Relaxed surfaces of SrHfO3 (Pnma)

Miller indices refer to the conventional cell with roughly a = 5.8 Å, b = 8.1 Å, c = 5.8 Å. A slab's termination, or an adsorbate's site, needn't be the most stable one. Unless it was free, the lattice is the bulk crystal's, which may come from another functional.

A (121) slab (12 Hf, 36 O and 12 Sr atoms), relaxed in r2SCAN with the first 22 atoms held:
60
Lattice="8.1785 0 0 -0.0415 11.556 0 0 0 23.7537" pbc="T T F"
O 0.365 1.589 10.276
O 0.275 4.532 10.643
O 3.745 7.053 10.589
O 7.903 10.309 10.643
O 3.89 1.188 10.676
O 6.154 2.851 11.479
Sr 1.944 0.045 11.817
Sr 6.08 0.078 11.784
Hf 0.021 2.874 11.877
Hf 4.11 2.874 11.877
Sr 6.276 5.703 11.937
O 6.135 8.254 11.853
Hf 0 8.652 11.877
Hf 4.089 8.652 11.877
O 2.044 9.05 11.9
Sr 2.14 5.67 11.969
O 2.066 2.897 12.275
O 7.945 1.217 13.111
O 4.33 4.561 13.077
O 0.275 6.995 13.11
O 4.434 10.251 13.165
O 7.855 4.159 13.478
O 3.993 1.832 7.965
O 8.055 3.895 7.984
O 4.165 7.633 7.963
O 8.076 9.69 7.97
O 2.039 5.716 8.586
Sr 6.048 2.899 8.894
Sr 2.023 2.955 8.858
Sr 2.073 8.661 8.89
O 2.055 11.271 8.927
Hf 4.086 0.209 9
O 6.192 0.296 8.957
Hf 0.036 5.534 8.99
Hf 4.033 6.008 8.981
Sr 6.184 8.56 9.03
Hf -0.041 11.309 8.988
O 6.125 5.78 9.132
O 3.881 4.125 10.197
O 0.176 7.428 10.161
O 4.333 9.914 10.203
O 4.339 1.623 13.557
O 3.845 7.39 13.55
O 8.002 9.876 13.592
O 2.053 11.524 14.621
Sr 1.994 8.745 14.724
Hf 0.006 0.214 14.763
O 2.028 5.452 14.797
Hf 4.134 5.539 14.754
Hf 0.041 5.995 14.765
O 6.123 6.033 14.827
Hf 4.145 11.296 14.773
Sr 2.172 2.849 14.859
Sr 6.197 2.793 14.895
Sr 6.106 8.643 14.864
O 6.181 0.032 15.167
O 0.165 1.854 15.769
O 4.227 3.916 15.789
O 0.102 7.615 15.784
O 4.014 9.671 15.791

A (121) slab (12 Hf, 36 O and 12 Sr atoms), relaxed in r2SCAN with the first 36 atoms held:
60
Lattice="8.1785 0 0 -0.0415 11.556 0 0 0 23.7537" pbc="T T F"
O 3.993 1.832 6.715
O 8.055 3.895 6.734
O 4.165 7.633 6.713
O 8.076 9.69 6.72
O 2.039 5.716 7.336
Sr 6.048 2.899 7.644
Sr 2.023 2.955 7.608
Sr 2.073 8.661 7.64
O 6.192 0.296 7.707
Hf 0.036 5.534 7.74
Hf 4.033 6.008 7.731
Hf -0.041 11.309 7.738
O 2.055 11.271 7.677
Hf 4.086 0.209 7.75
Sr 6.184 8.56 7.78
O 6.125 5.78 7.882
O 3.881 4.125 8.947
O 0.176 7.428 8.911
O 0.365 1.589 9.026
O 4.333 9.914 8.953
O 3.745 7.053 9.339
O 3.89 1.188 9.426
O 0.275 4.532 9.393
O 7.903 10.309 9.393
O 6.154 2.851 10.229
Sr 6.08 0.078 10.534
Sr 1.944 0.045 10.567
Hf 0.021 2.874 10.627
Hf 4.11 2.874 10.627
O 6.135 8.254 10.603
Hf 0 8.652 10.627
Hf 4.089 8.652 10.627
Sr 2.14 5.67 10.719
Sr 6.276 5.703 10.687
O 2.044 9.05 10.65
O 2.066 2.897 11.025
O 8.009 1.127 11.733
O 4.291 4.627 11.728
O 0.215 6.907 11.73
O 4.355 10.361 11.759
O 4.325 1.686 12.344
O 7.878 4.108 12.297
O 3.871 7.447 12.337
O 8.014 9.826 12.37
O 2.051 11.52 13.34
Hf 0.01 0.199 13.44
Hf 4.133 5.555 13.444
Hf 0.039 5.985 13.446
Hf 4.135 11.318 13.437
O 2.033 5.487 13.482
O 6.124 6.02 13.523
Sr 2.005 8.754 13.481
Sr 2.15 2.868 13.589
Sr 6.112 8.63 13.607
Sr 6.187 2.792 13.692
O 6.178 0.04 13.803
O 0.152 1.828 14.471
O 4.21 3.946 14.503
O 0.098 7.603 14.475
O 4.04 9.696 14.47

A (121) slab with H added as an adsorbate (1 H, 12 Hf, 36 O and 12 Sr atoms, net moment 1 μB), relaxed in r2SCAN with the first 36 atoms held:
61
Lattice="8.1785 0 0 -0.0415 11.556 0 0 0 23.7537" pbc="T T F"
O 3.993 1.832 6.715
O 8.055 3.895 6.734
O 4.165 7.633 6.713
O 8.076 9.69 6.72
O 2.039 5.716 7.336
Sr 6.048 2.899 7.644
Sr 2.023 2.955 7.608
Sr 2.073 8.661 7.64
O 6.192 0.296 7.707
Hf 0.036 5.534 7.74
Hf 4.033 6.008 7.731
Hf -0.041 11.309 7.738
O 2.055 11.271 7.677
Hf 4.086 0.209 7.75
Sr 6.184 8.56 7.78
O 6.125 5.78 7.882
O 3.881 4.125 8.947
O 0.176 7.428 8.911
O 0.365 1.589 9.026
O 4.333 9.914 8.953
O 3.745 7.053 9.339
O 3.89 1.188 9.426
O 0.275 4.532 9.393
O 7.903 10.309 9.393
O 6.154 2.851 10.229
Sr 6.08 0.078 10.534
Sr 1.944 0.045 10.567
Hf 0.021 2.874 10.627
Hf 4.11 2.874 10.627
O 6.135 8.254 10.603
Hf 0 8.652 10.627
Hf 4.089 8.652 10.627
Sr 2.14 5.67 10.719
Sr 6.276 5.703 10.687
O 2.044 9.05 10.65
O 2.066 2.897 11.025
O 8.006 1.112 11.722
O 4.29 4.616 11.735
O 0.236 6.909 11.72
O 4.371 10.3 11.859
O 4.382 1.627 12.314
O 7.836 4.118 12.295
O 8.024 9.81 12.344
O 3.853 7.477 12.352
O 2.054 11.416 13.262
Hf 0.029 0.187 13.421
Hf 4.14 5.595 13.427
Hf 0.039 5.981 13.429
Sr 1.972 8.771 13.394
O 2.034 5.48 13.475
O 6.127 6.088 13.467
Sr 6.147 8.668 13.514
Hf 4.145 11.492 13.464
Sr 6.17 2.784 13.839
Sr 2.226 2.859 13.759
O 6.169 11.454 13.785
O 0.105 7.624 14.436
O 0.162 1.798 14.472
O 4.262 4.059 14.562
O 4.022 9.672 14.655
H 4.021 9.891 15.594
